Relaxed structures from a DFT study of these cases:
- a 2-atom Au cluster on TiN(111), with a full layer of O in the places of the next N
- a single Au adatom on TiN(111), with a full layer of O in the places of the next N
- a 3-atom Au cluster on TiN(111), with a full layer of O in the places of the next N
- a 4-atom Au cluster on TiN(111), with a full layer of O in the places of the next N
- a 5-atom Au cluster on TiN(111), with a full layer of O in the places of the next N
- a 6-atom Au cluster on TiN(111), with a full layer of O in the places of the next N

They can include metastable forms and reference structures, such as a clean host or a free molecule. Learned potentials proposed many of the starting structures, and made any amorphous part.

A slab (Au3N36O24Ti48), relaxed in r2SCAN+rVV10 with the first 48 atoms held:
111
Lattice="10.3475 0 0 -5.1737 8.9612 0 0 0 27.7" pbc="T T F"
O 1.725 0 2
O 6.898 0 2
O -0.862 1.494 2
O 4.311 1.494 2
O 1.725 2.987 2
O 6.898 2.987 2
O -0.862 4.481 2
O 4.311 4.481 2
O -3.449 5.974 2
O 1.725 5.974 2
O -0.862 7.468 2
O 4.311 7.468 2
Ti 3.449 0 2.95
Ti 8.623 0 2.95
Ti 0.862 1.494 2.95
Ti 6.036 1.494 2.95
Ti -1.725 2.987 2.95
Ti 3.449 2.987 2.95
Ti 0.862 4.481 2.95
Ti 6.036 4.481 2.95
Ti -1.725 5.974 2.95
Ti 3.449 5.974 2.95
Ti -4.312 7.468 2.95
Ti 0.862 7.468 2.95
N 0 0 4.17
N 5.174 0 4.17
N 2.587 1.494 4.17
N 7.761 1.494 4.17
N 0 2.987 4.17
N 5.174 2.987 4.17
N -2.587 4.481 4.17
N 2.587 4.481 4.17
N 0 5.974 4.17
N 5.174 5.974 4.17
N -2.587 7.468 4.17
N 2.587 7.468 4.17
Ti 1.725 0 5.389
Ti 6.898 0 5.389
Ti -0.862 1.494 5.389
Ti 4.311 1.494 5.389
Ti 1.725 2.987 5.389
Ti 6.898 2.987 5.389
Ti -0.862 4.481 5.389
Ti 4.311 4.481 5.389
Ti -3.449 5.974 5.389
Ti 1.725 5.974 5.389
Ti -0.862 7.468 5.389
Ti 4.311 7.468 5.389
N 3.452 0 6.607
N 8.621 0.004 6.61
N 0.859 1.497 6.61
N 6.042 1.49 6.61
N -1.726 2.99 6.611
N 3.451 2.984 6.61
N 0.862 4.474 6.61
N 6.037 4.481 6.606
N -1.726 5.973 6.606
N 3.448 5.971 6.607
N -4.315 7.474 6.606
N 0.864 7.465 6.61
Ti -0.004 0.007 7.823
Ti 2.582 1.488 7.814
Ti 7.769 1.498 7.843
Ti -0.008 2.982 7.842
Ti 5.182 2.985 7.809
Ti -2.59 4.485 7.827
Ti 2.587 4.475 7.815
Ti -0.003 5.966 7.809
Ti 5.176 5.977 7.813
Ti -2.591 7.467 7.813
Ti 2.593 7.469 7.815
Ti 0.004 8.958 7.814
N 4.3 4.477 9.049
N -3.446 5.969 9.042
N -0.853 7.475 9.049
N 1.729 0.008 9.055
N 6.896 -0.001 9.064
N -0.861 1.491 9.076
N 4.313 1.497 9.058
N 1.726 2.989 9.064
N 6.9 2.983 9.066
N -0.859 4.477 9.066
N 1.721 5.974 9.058
N 4.303 7.468 9.055
Ti 6.022 4.468 10.244
Ti -1.706 5.981 10.244
Ti -4.301 7.45 10.213
Ti 3.444 0.005 10.312
Ti 8.618 0.013 10.285
Ti 0.854 1.506 10.285
Ti 6.043 1.504 10.311
Ti -1.716 2.973 10.298
Ti 3.442 2.985 10.309
Ti 0.852 4.481 10.312
Ti 3.45 5.981 10.31
Ti 0.87 7.474 10.309
O 5.172 -0.001 11.228
O 2.599 1.487 11.237
O 5.167 2.985 11.23
O 2.588 4.481 11.228
O 0.005 5.98 11.23
O 5.147 5.961 11.2
O -2.562 7.485 11.2
O 2.587 7.454 11.237
O 7.75 1.494 11.251
O 0.006 2.997 11.251
O -2.609 4.519 11.33
O -5.162 8.941 11.339
Au -3.157 5.469 13.198
Au -4.591 7.955 13.175
Au -3.883 6.725 15.287

A slab (Au3N36O24Ti48), relaxed in r2SCAN+rVV10 with the first 48 atoms held:
111
Lattice="10.3475 0 0 -5.1737 8.9612 0 0 0 27.7" pbc="T T F"
O 1.725 0 2
O 6.898 0 2
O -0.862 1.494 2
O 4.311 1.494 2
O 1.725 2.987 2
O 6.898 2.987 2
O -0.862 4.481 2
O 4.311 4.481 2
O -3.449 5.974 2
O 1.725 5.974 2
O -0.862 7.468 2
O 4.311 7.468 2
Ti 3.449 0 2.95
Ti 8.623 0 2.95
Ti 0.862 1.494 2.95
Ti 6.036 1.494 2.95
Ti -1.725 2.987 2.95
Ti 3.449 2.987 2.95
Ti 0.862 4.481 2.95
Ti 6.036 4.481 2.95
Ti -1.725 5.974 2.95
Ti 3.449 5.974 2.95
Ti -4.312 7.468 2.95
Ti 0.862 7.468 2.95
N 0 0 4.17
N 5.174 0 4.17
N 2.587 1.494 4.17
N 7.761 1.494 4.17
N 0 2.987 4.17
N 5.174 2.987 4.17
N -2.587 4.481 4.17
N 2.587 4.481 4.17
N 0 5.974 4.17
N 5.174 5.974 4.17
N -2.587 7.468 4.17
N 2.587 7.468 4.17
Ti 1.725 0 5.389
Ti 6.898 0 5.389
Ti -0.862 1.494 5.389
Ti 4.311 1.494 5.389
Ti 1.725 2.987 5.389
Ti 6.898 2.987 5.389
Ti -0.862 4.481 5.389
Ti 4.311 4.481 5.389
Ti -3.449 5.974 5.389
Ti 1.725 5.974 5.389
Ti -0.862 7.468 5.389
Ti 4.311 7.468 5.389
N 0.858 1.488 6.611
N 6.037 1.494 6.614
N -1.715 2.974 6.597
N 3.46 3.001 6.596
N 0.862 4.48 6.614
N 6.035 4.488 6.61
N -1.73 5.983 6.608
N 3.458 5.974 6.609
N -4.311 7.469 6.601
N 0.846 7.467 6.594
N -1.731 8.957 6.611
N 3.456 8.96 6.61
Ti 2.604 1.531 7.765
Ti 7.785 1.487 7.817
Ti -0.004 2.965 7.828
Ti 5.175 3.01 7.825
Ti -2.561 4.45 7.767
Ti 2.61 4.486 7.817
Ti -0.02 5.988 7.824
Ti 2.546 7.461 7.759
Ti -0.015 8.945 7.812
Ti 5.2 6.015 7.863
Ti -2.635 7.471 7.868
Ti -5.148 8.923 7.866
N 1.758 0.058 9.005
N -3.418 5.924 9.006
N 4.238 7.463 8.989
N 1.714 8.959 9.05
N -0.856 1.492 9.064
N 4.316 1.502 9.051
N 1.732 2.987 9.064
N 6.903 2.983 9.057
N -0.859 4.475 9.057
N 4.313 4.485 9.057
N 1.72 5.983 9.053
N -0.861 7.471 9.055
Ti 0.879 1.422 10.235
Ti 6.053 4.547 10.221
Ti -1.772 5.983 10.215
Ti 3.492 6.016 10.221
Ti 3.497 8.92 10.218
Ti -1.768 8.956 10.207
Ti 3.436 2.986 10.347
Ti 8.599 3.015 10.316
Ti 0.865 4.502 10.331
Ti 0.879 7.472 10.348
Ti 6.044 1.504 10.378
O 5.19 0.008 11.209
O 2.616 1.493 11.218
O 7.756 1.489 11.208
O 5.176 2.978 11.211
O -2.591 4.49 11.234
O 2.582 4.476 11.212
O 0.01 5.98 11.211
O 2.588 7.467 11.222
O 5.169 8.857 11.245
O -0.011 3.032 11.264
O 5.177 5.994 11.33
O -2.586 7.475 11.352
Ti -4.26 7.441 12.058
Au 0.398 1.997 13.241
Au 6.429 6.15 14.262
Au -4.304 8.731 14.287

A slab (Au3N36O24Ti48), relaxed in RPBE with the first 48 atoms held:
111
Lattice="10.3475 0 0 -5.1737 8.9612 0 0 0 27.7" pbc="T T F"
O 1.725 0 2
O 6.898 0 2
O -0.862 1.494 2
O 4.311 1.494 2
O 1.725 2.987 2
O 6.898 2.987 2
O -0.862 4.481 2
O 4.311 4.481 2
O -3.449 5.974 2
O 1.725 5.974 2
O -0.862 7.468 2
O 4.311 7.468 2
Ti 3.449 0 2.95
Ti 8.623 0 2.95
Ti 0.862 1.494 2.95
Ti 6.036 1.494 2.95
Ti -1.725 2.987 2.95
Ti 3.449 2.987 2.95
Ti 0.862 4.481 2.95
Ti 6.036 4.481 2.95
Ti -1.725 5.974 2.95
Ti 3.449 5.974 2.95
Ti -4.312 7.468 2.95
Ti 0.862 7.468 2.95
N 0 0 4.17
N 5.174 0 4.17
N 2.587 1.494 4.17
N 7.761 1.494 4.17
N 0 2.987 4.17
N 5.174 2.987 4.17
N -2.587 4.481 4.17
N 2.587 4.481 4.17
N 0 5.974 4.17
N 5.174 5.974 4.17
N -2.587 7.468 4.17
N 2.587 7.468 4.17
Ti 1.725 0 5.389
Ti 6.898 0 5.389
Ti -0.862 1.494 5.389
Ti 4.311 1.494 5.389
Ti 1.725 2.987 5.389
Ti 6.898 2.987 5.389
Ti -0.862 4.481 5.389
Ti 4.311 4.481 5.389
Ti -3.449 5.974 5.389
Ti 1.725 5.974 5.389
Ti -0.862 7.468 5.389
Ti 4.311 7.468 5.389
N 3.452 0 6.639
N 8.622 0.004 6.643
N 0.859 1.497 6.643
N 6.042 1.491 6.643
N -1.726 2.989 6.643
N 3.451 2.985 6.642
N 0.862 4.474 6.643
N 6.038 4.482 6.638
N -1.726 5.973 6.638
N 3.448 5.972 6.639
N -4.315 7.474 6.637
N 0.864 7.465 6.642
Ti -0.004 0.007 7.877
Ti 2.582 1.489 7.869
Ti 7.769 1.498 7.899
Ti -0.008 2.982 7.898
Ti 5.183 2.987 7.866
Ti -2.588 4.483 7.879
Ti 2.587 4.476 7.869
Ti -0.004 5.966 7.865
Ti 5.176 5.978 7.867
Ti -2.591 7.468 7.866
Ti 2.593 7.47 7.869
Ti 0.003 8.959 7.869
N 1.728 0.008 9.127
N 6.897 0 9.138
N 4.314 1.497 9.13
N 1.725 2.988 9.138
N 6.901 2.983 9.141
N -0.86 4.476 9.141
N 4.301 4.478 9.121
N -3.446 5.969 9.113
N 1.721 5.973 9.13
N -0.854 7.475 9.121
N 4.303 7.469 9.127
N -0.861 1.492 9.152
Ti 6.028 4.471 10.338
Ti -1.712 5.977 10.338
Ti -4.303 7.454 10.307
Ti 3.444 0.001 10.399
Ti 8.623 0.012 10.382
Ti 0.852 1.5 10.382
Ti 6.043 1.503 10.404
Ti -1.719 2.978 10.395
Ti 3.443 2.983 10.4
Ti 0.851 4.479 10.404
Ti 3.452 5.98 10.398
Ti 0.87 7.472 10.4
O 5.153 5.966 11.324
O -2.57 7.481 11.324
O 2.601 1.488 11.36
O 7.752 1.492 11.378
O 0.005 2.994 11.378
O 5.168 2.986 11.353
O 2.589 4.481 11.353
O 0.004 5.979 11.353
O 2.584 7.453 11.361
O -0.001 8.96 11.353
O -2.617 4.533 11.474
O -5.154 8.927 11.479
Au -3.148 5.451 13.484
Au -4.604 7.974 13.46
Au 6.458 6.726 15.636

A slab (Au3N36O24Ti48), relaxed in PBEsol with the first 48 atoms held:
111
Lattice="10.3475 0 0 -5.1737 8.9612 0 0 0 27.7" pbc="T T F"
O 1.725 0 2
O 6.898 0 2
O -0.862 1.494 2
O 4.311 1.494 2
O 1.725 2.987 2
O 6.898 2.987 2
O -0.862 4.481 2
O 4.311 4.481 2
O -3.449 5.974 2
O 1.725 5.974 2
O -0.862 7.468 2
O 4.311 7.468 2
Ti 3.449 0 2.95
Ti 8.623 0 2.95
Ti 0.862 1.494 2.95
Ti 6.036 1.494 2.95
Ti -1.725 2.987 2.95
Ti 3.449 2.987 2.95
Ti 0.862 4.481 2.95
Ti 6.036 4.481 2.95
Ti -1.725 5.974 2.95
Ti 3.449 5.974 2.95
Ti -4.312 7.468 2.95
Ti 0.862 7.468 2.95
N 0 0 4.17
N 5.174 0 4.17
N 2.587 1.494 4.17
N 7.761 1.494 4.17
N 0 2.987 4.17
N 5.174 2.987 4.17
N -2.587 4.481 4.17
N 2.587 4.481 4.17
N 0 5.974 4.17
N 5.174 5.974 4.17
N -2.587 7.468 4.17
N 2.587 7.468 4.17
Ti 1.725 0 5.389
Ti 6.898 0 5.389
Ti -0.862 1.494 5.389
Ti 4.311 1.494 5.389
Ti 1.725 2.987 5.389
Ti 6.898 2.987 5.389
Ti -0.862 4.481 5.389
Ti 4.311 4.481 5.389
Ti -3.449 5.974 5.389
Ti 1.725 5.974 5.389
Ti -0.862 7.468 5.389
Ti 4.311 7.468 5.389
N 3.452 -0.001 6.593
N 8.622 0.005 6.596
N 0.859 1.496 6.596
N 6.043 1.491 6.596
N -1.726 2.99 6.597
N 3.451 2.984 6.596
N 0.861 4.473 6.596
N 6.038 4.482 6.592
N -1.727 5.973 6.592
N 3.449 5.972 6.593
N -4.315 7.474 6.592
N 0.864 7.465 6.596
Ti -0.004 0.006 7.804
Ti 2.581 1.488 7.791
Ti 7.769 1.498 7.819
Ti -0.009 2.982 7.819
Ti 5.182 2.986 7.787
Ti -2.59 4.485 7.807
Ti 2.587 4.476 7.791
Ti -0.003 5.966 7.786
Ti 5.176 5.977 7.792
Ti -2.591 7.467 7.791
Ti 2.594 7.47 7.792
Ti 0.004 8.959 7.791
N 1.728 0.007 9.022
N 6.898 0 9.028
N -0.861 1.492 9.043
N 4.314 1.498 9.021
N 1.725 2.987 9.028
N 6.901 2.983 9.033
N -0.86 4.477 9.033
N 4.301 4.476 9.013
N -3.447 5.971 9.011
N 1.72 5.974 9.021
N -0.853 7.475 9.013
N 4.304 7.468 9.022
Ti 8.617 0.012 10.242
Ti 0.855 1.506 10.242
Ti 6.02 4.467 10.203
Ti -1.705 5.982 10.203
Ti -4.301 7.45 10.177
Ti 3.446 0.007 10.263
Ti 6.043 1.504 10.264
Ti -1.715 2.972 10.254
Ti 3.443 2.985 10.261
Ti 0.851 4.481 10.265
Ti 3.447 5.981 10.262
Ti 0.869 7.473 10.262
O 5.173 0 11.182
O 2.601 1.489 11.191
O 7.75 1.492 11.207
O 0.006 2.996 11.207
O 5.166 2.984 11.185
O 2.587 4.481 11.182
O 0.007 5.979 11.185
O 5.14 5.958 11.157
O -2.556 7.489 11.156
O 2.584 7.453 11.191
O -2.609 4.52 11.298
O -5.163 8.943 11.309
Au -3.16 5.475 13.128
Au -4.573 7.921 13.093
Au -3.877 6.719 15.225

A slab (Au4N36O24Ti48), relaxed in r2SCAN+rVV10 with the first 48 atoms held:
112
Lattice="10.3475 0 0 -5.1737 8.9612 0 0 0 27.7" pbc="T T F"
O 1.725 0 2
O 6.898 0 2
O -0.862 1.494 2
O 4.311 1.494 2
O 1.725 2.987 2
O 6.898 2.987 2
O -0.862 4.481 2
O 4.311 4.481 2
O -3.449 5.974 2
O 1.725 5.974 2
O -0.862 7.468 2
O 4.311 7.468 2
Ti 3.449 0 2.95
Ti 8.623 0 2.95
Ti 0.862 1.494 2.95
Ti 6.036 1.494 2.95
Ti -1.725 2.987 2.95
Ti 3.449 2.987 2.95
Ti 0.862 4.481 2.95
Ti 6.036 4.481 2.95
Ti -1.725 5.974 2.95
Ti 3.449 5.974 2.95
Ti -4.312 7.468 2.95
Ti 0.862 7.468 2.95
N 0 0 4.17
N 5.174 0 4.17
N 2.587 1.494 4.17
N 7.761 1.494 4.17
N 0 2.987 4.17
N 5.174 2.987 4.17
N -2.587 4.481 4.17
N 2.587 4.481 4.17
N 0 5.974 4.17
N 5.174 5.974 4.17
N -2.587 7.468 4.17
N 2.587 7.468 4.17
Ti 1.725 0 5.389
Ti 6.898 0 5.389
Ti -0.862 1.494 5.389
Ti 4.311 1.494 5.389
Ti 1.725 2.987 5.389
Ti 6.898 2.987 5.389
Ti -0.862 4.481 5.389
Ti 4.311 4.481 5.389
Ti -3.449 5.974 5.389
Ti 1.725 5.974 5.389
Ti -0.862 7.468 5.389
Ti 4.311 7.468 5.389
N 0.861 1.487 6.613
N 6.036 1.495 6.605
N -1.72 2.984 6.596
N 3.451 2.99 6.594
N 0.862 4.48 6.604
N 6.039 4.484 6.612
N -1.728 5.977 6.613
N 3.452 5.974 6.612
N 0.856 7.47 6.595
N 6.036 7.466 6.608
N -1.73 8.96 6.613
N 3.452 8.958 6.614
Ti 2.595 1.514 7.804
Ti 7.768 1.502 7.803
Ti -0.006 2.987 7.82
Ti 5.16 2.988 7.814
Ti -2.572 4.465 7.8
Ti 2.591 4.468 7.81
Ti 0.009 5.982 7.809
Ti 5.185 5.991 7.837
Ti -2.612 7.467 7.834
Ti 2.565 7.463 7.793
Ti 5.184 8.933 7.838
Ti 0.002 8.956 7.813
N 4.317 1.498 9.044
N 9.479 1.501 9.049
N 1.73 2.986 9.049
N 6.906 2.983 9.05
N -0.87 4.47 9.046
N 4.306 4.471 9.042
N 1.714 5.98 9.044
N -0.85 7.467 9.044
N 1.72 8.957 9.047
N -3.459 5.996 9.09
N 4.33 7.472 9.079
N -3.461 8.939 9.09
Ti 3.462 0.032 10.235
Ti 0.88 1.511 10.25
Ti 0.843 4.47 10.25
Ti 6.043 4.459 10.246
Ti -1.708 5.945 10.234
Ti 3.432 5.987 10.202
Ti 3.423 8.957 10.244
Ti 6.028 1.499 10.291
Ti 3.457 2.97 10.291
Ti 8.622 2.98 10.351
Ti 0.854 7.461 10.354
Ti 6.036 7.461 10.754
O 10.311 0.045 11.246
O 2.585 1.492 11.224
O 7.758 1.5 11.22
O -0.01 2.989 11.224
O 5.172 2.984 11.22
O -2.586 4.477 11.218
O 5.128 5.91 11.225
O 0.014 5.982 11.223
O 2.574 7.469 11.213
O 0.016 8.957 11.22
O 2.576 4.468 11.272
O -2.485 7.478 11.26
Au 2.633 4.963 13.32
Au -3.758 7.378 13.344
Au 4.493 6.566 14.459
Au 2.475 5.567 15.775

A slab (Au4N36O24Ti48), relaxed in r2SCAN+rVV10 with the first 48 atoms held:
112
Lattice="10.3475 0 0 -5.1737 8.9612 0 0 0 27.7" pbc="T T F"
O 1.725 0 2
O 6.898 0 2
O -0.862 1.494 2
O 4.311 1.494 2
O 1.725 2.987 2
O 6.898 2.987 2
O -0.862 4.481 2
O 4.311 4.481 2
O -3.449 5.974 2
O 1.725 5.974 2
O -0.862 7.468 2
O 4.311 7.468 2
Ti 3.449 0 2.95
Ti 8.623 0 2.95
Ti 0.862 1.494 2.95
Ti 6.036 1.494 2.95
Ti -1.725 2.987 2.95
Ti 3.449 2.987 2.95
Ti 0.862 4.481 2.95
Ti 6.036 4.481 2.95
Ti -1.725 5.974 2.95
Ti 3.449 5.974 2.95
Ti -4.312 7.468 2.95
Ti 0.862 7.468 2.95
N 0 0 4.17
N 5.174 0 4.17
N 2.587 1.494 4.17
N 7.761 1.494 4.17
N 0 2.987 4.17
N 5.174 2.987 4.17
N -2.587 4.481 4.17
N 2.587 4.481 4.17
N 0 5.974 4.17
N 5.174 5.974 4.17
N -2.587 7.468 4.17
N 2.587 7.468 4.17
Ti 1.725 0 5.389
Ti 6.898 0 5.389
Ti -0.862 1.494 5.389
Ti 4.311 1.494 5.389
Ti 1.725 2.987 5.389
Ti 6.898 2.987 5.389
Ti -0.862 4.481 5.389
Ti 4.311 4.481 5.389
Ti -3.449 5.974 5.389
Ti 1.725 5.974 5.389
Ti -0.862 7.468 5.389
Ti 4.311 7.468 5.389
N 0.862 1.49 6.611
N 6.034 1.491 6.604
N -1.723 2.984 6.594
N 3.452 2.99 6.597
N 0.866 4.481 6.604
N 6.035 4.484 6.612
N -1.727 5.976 6.612
N 3.454 5.976 6.613
N -4.313 7.47 6.608
N 0.859 7.467 6.597
N -1.728 8.958 6.613
N 3.452 8.96 6.611
Ti 2.595 1.507 7.793
Ti 7.764 1.506 7.809
Ti -0.014 2.99 7.809
Ti 5.165 2.986 7.812
Ti -2.577 4.463 7.796
Ti 2.597 4.47 7.815
Ti 0.005 5.981 7.812
Ti 5.189 5.993 7.839
Ti -2.612 7.463 7.839
Ti 2.571 7.467 7.793
Ti -5.165 8.946 7.841
Ti 0.004 8.946 7.815
N -0.865 1.499 9.039
N 1.733 2.994 9.047
N 6.902 2.981 9.045
N -0.859 4.474 9.045
N 4.302 4.472 9.047
N -0.85 7.471 9.047
N 1.714 8.957 9.048
N 4.308 1.5 9.051
N -3.46 5.993 9.081
N 1.72 5.981 9.051
N 4.337 7.467 9.091
N -3.461 8.94 9.09
Ti 3.453 0.023 10.248
Ti 0.884 1.527 10.231
Ti 6.032 4.464 10.212
Ti -1.708 5.97 10.213
Ti 3.428 5.983 10.248
Ti 3.41 8.96 10.231
Ti 6.038 1.497 10.302
Ti -1.708 2.959 10.287
Ti 3.456 2.995 10.343
Ti 0.858 4.481 10.302
Ti 0.853 7.466 10.342
Ti -4.311 7.467 10.69
O 2.589 1.5 11.22
O 7.749 1.501 11.22
O -0.001 3.001 11.22
O 5.17 2.975 11.225
O 2.584 4.472 11.221
O 5.155 5.923 11.237
O 0.011 5.971 11.224
O -2.534 7.458 11.237
O 2.58 7.469 11.22
O 0.008 8.959 11.221
O -0.052 0.09 11.252
O -2.578 4.466 11.257
Au 7.815 4.382 13.348
Au -4.678 8.102 13.29
Au 6.68 6.345 14.759
Au 7.866 4.288 15.88

A slab (Au4N36O24Ti48), relaxed in r2SCAN+rVV10 with the first 48 atoms held:
112
Lattice="10.3475 0 0 -5.1737 8.9612 0 0 0 27.7" pbc="T T F"
O 1.725 0 2
O 6.898 0 2
O -0.862 1.494 2
O 4.311 1.494 2
O 1.725 2.987 2
O 6.898 2.987 2
O -0.862 4.481 2
O 4.311 4.481 2
O -3.449 5.974 2
O 1.725 5.974 2
O -0.862 7.468 2
O 4.311 7.468 2
Ti 3.449 0 2.95
Ti 8.623 0 2.95
Ti 0.862 1.494 2.95
Ti 6.036 1.494 2.95
Ti -1.725 2.987 2.95
Ti 3.449 2.987 2.95
Ti 0.862 4.481 2.95
Ti 6.036 4.481 2.95
Ti -1.725 5.974 2.95
Ti 3.449 5.974 2.95
Ti -4.312 7.468 2.95
Ti 0.862 7.468 2.95
N 0 0 4.17
N 5.174 0 4.17
N 2.587 1.494 4.17
N 7.761 1.494 4.17
N 0 2.987 4.17
N 5.174 2.987 4.17
N -2.587 4.481 4.17
N 2.587 4.481 4.17
N 0 5.974 4.17
N 5.174 5.974 4.17
N -2.587 7.468 4.17
N 2.587 7.468 4.17
Ti 1.725 0 5.389
Ti 6.898 0 5.389
Ti -0.862 1.494 5.389
Ti 4.311 1.494 5.389
Ti 1.725 2.987 5.389
Ti 6.898 2.987 5.389
Ti -0.862 4.481 5.389
Ti 4.311 4.481 5.389
Ti -3.449 5.974 5.389
Ti 1.725 5.974 5.389
Ti -0.862 7.468 5.389
Ti 4.311 7.468 5.389
N 3.434 0.001 6.595
N 8.622 0 6.601
N 0.856 1.492 6.613
N 6.041 1.49 6.614
N 3.449 2.986 6.617
N 8.617 2.981 6.612
N 0.867 4.496 6.596
N 6.04 4.463 6.595
N -1.726 5.975 6.615
N 3.446 5.98 6.612
N -4.316 7.474 6.609
N 0.871 7.469 6.609
Ti 2.568 1.475 7.819
Ti 0.009 3.028 7.776
Ti 5.191 2.977 7.829
Ti 2.577 4.501 7.812
Ti 7.747 4.463 7.822
Ti 5.197 5.941 7.769
Ti 0.015 5.986 7.832
Ti -2.605 7.488 7.821
Ti -0.046 8.952 7.785
Ti 10.3 0.001 7.866
Ti 7.783 1.451 7.865
Ti 2.613 7.508 7.867
N -0.832 1.549 9.006
N 4.33 7.416 9.005
N 1.668 8.958 9.014
N 1.724 0.001 9.053
N 4.306 1.496 9.059
N 1.728 2.997 9.056
N 6.9 2.987 9.061
N -0.851 4.478 9.056
N 4.318 4.476 9.054
N 1.724 5.97 9.057
N 6.894 5.963 9.055
N -0.871 7.47 9.06
Ti 6.076 1.449 10.218
Ti 0.817 1.476 10.212
Ti 8.638 2.942 10.221
Ti 3.47 6.005 10.207
Ti 0.888 7.503 10.22
Ti 5.974 7.471 10.176
Ti 3.488 0.013 10.305
Ti -1.697 5.954 10.282
Ti 3.45 2.966 10.359
Ti 0.86 4.466 10.374
Ti 6.044 4.488 10.376
O 2.586 1.499 11.22
O 0.002 2.985 11.233
O 5.166 2.997 11.221
O 2.586 4.467 11.217
O 7.749 4.491 11.225
O 0 5.965 11.221
O 5.173 5.97 11.23
O 0.009 8.959 11.244
O -0.003 0.011 11.322
O -2.591 7.468 11.287
O 7.773 1.488 11.353
O 2.592 7.452 11.361
Ti 3.447 8.935 11.952
Au -3.23 7.458 13.283
Au 7.603 0.319 14.306
Au 4.773 8.271 14.286
Au -3.659 7.214 15.768

A slab (Au4N36O24Ti48), relaxed in RPBE with the first 48 atoms held:
112
Lattice="10.3475 0 0 -5.1737 8.9612 0 0 0 27.7" pbc="T T F"
O 1.725 0 2
O 6.898 0 2
O -0.862 1.494 2
O 4.311 1.494 2
O 1.725 2.987 2
O 6.898 2.987 2
O -0.862 4.481 2
O 4.311 4.481 2
O -3.449 5.974 2
O 1.725 5.974 2
O -0.862 7.468 2
O 4.311 7.468 2
Ti 3.449 0 2.95
Ti 8.623 0 2.95
Ti 0.862 1.494 2.95
Ti 6.036 1.494 2.95
Ti -1.725 2.987 2.95
Ti 3.449 2.987 2.95
Ti 0.862 4.481 2.95
Ti 6.036 4.481 2.95
Ti -1.725 5.974 2.95
Ti 3.449 5.974 2.95
Ti -4.312 7.468 2.95
Ti 0.862 7.468 2.95
N 0 0 4.17
N 5.174 0 4.17
N 2.587 1.494 4.17
N 7.761 1.494 4.17
N 0 2.987 4.17
N 5.174 2.987 4.17
N -2.587 4.481 4.17
N 2.587 4.481 4.17
N 0 5.974 4.17
N 5.174 5.974 4.17
N -2.587 7.468 4.17
N 2.587 7.468 4.17
Ti 1.725 0 5.389
Ti 6.898 0 5.389
Ti -0.862 1.494 5.389
Ti 4.311 1.494 5.389
Ti 1.725 2.987 5.389
Ti 6.898 2.987 5.389
Ti -0.862 4.481 5.389
Ti 4.311 4.481 5.389
Ti -3.449 5.974 5.389
Ti 1.725 5.974 5.389
Ti -0.862 7.468 5.389
Ti 4.311 7.468 5.389
N 3.444 -0.001 6.645
N 0.859 1.487 6.642
N 6.036 1.495 6.65
N -1.714 2.976 6.627
N 3.457 3 6.625
N 0.864 4.482 6.649
N 6.039 4.486 6.645
N -1.726 5.981 6.644
N 3.455 5.974 6.643
N -4.312 7.467 6.633
N 0.846 7.472 6.627
N 3.454 8.959 6.645
Ti 2.601 1.538 7.838
Ti -2.555 4.453 7.832
Ti 2.547 7.459 7.827
Ti 7.783 1.491 7.87
Ti 0.003 2.967 7.892
Ti 5.168 3.012 7.877
Ti 2.612 4.485 7.879
Ti -0.009 5.993 7.882
Ti 5.197 6.011 7.92
Ti -2.632 7.47 7.917
Ti 5.196 8.919 7.918
Ti -0.018 8.953 7.888
N 1.748 0.043 9.087
N 4.318 1.496 9.133
N 9.483 1.493 9.134
N 1.729 2.991 9.134
N 6.904 2.981 9.134
N -0.872 4.471 9.133
N 4.312 4.484 9.132
N -3.421 5.928 9.082
N 1.718 5.983 9.133
N -0.864 7.468 9.137
N 4.265 7.474 9.081
N 1.72 8.959 9.13
Ti 0.885 1.451 10.309
Ti 6.047 4.529 10.303
Ti -1.771 5.978 10.305
Ti 3.478 6.025 10.28
Ti 3.472 8.922 10.295
Ti -1.785 8.953 10.304
Ti 3.442 2.954 10.389
Ti 0.837 4.469 10.373
Ti 6.021 1.504 10.463
Ti -1.728 2.996 10.473
Ti 0.86 7.454 10.473
O 7.753 1.498 11.346
O 5.182 2.984 11.345
O 5.185 0.002 11.35
O 2.581 1.487 11.362
O -0.007 2.988 11.35
O 2.59 4.484 11.436
O 7.757 4.481 11.359
O 0.008 5.98 11.351
O 2.587 7.47 11.354
O 5.186 5.985 11.481
O -2.618 7.463 11.501
O 5.172 8.948 11.513
Ti 6.022 7.475 12.159
Au 2.828 4.74 13.564
Au 4.695 6.364 14.727
Au -3.679 8.055 14.669
Au 2.96 4.855 16.148
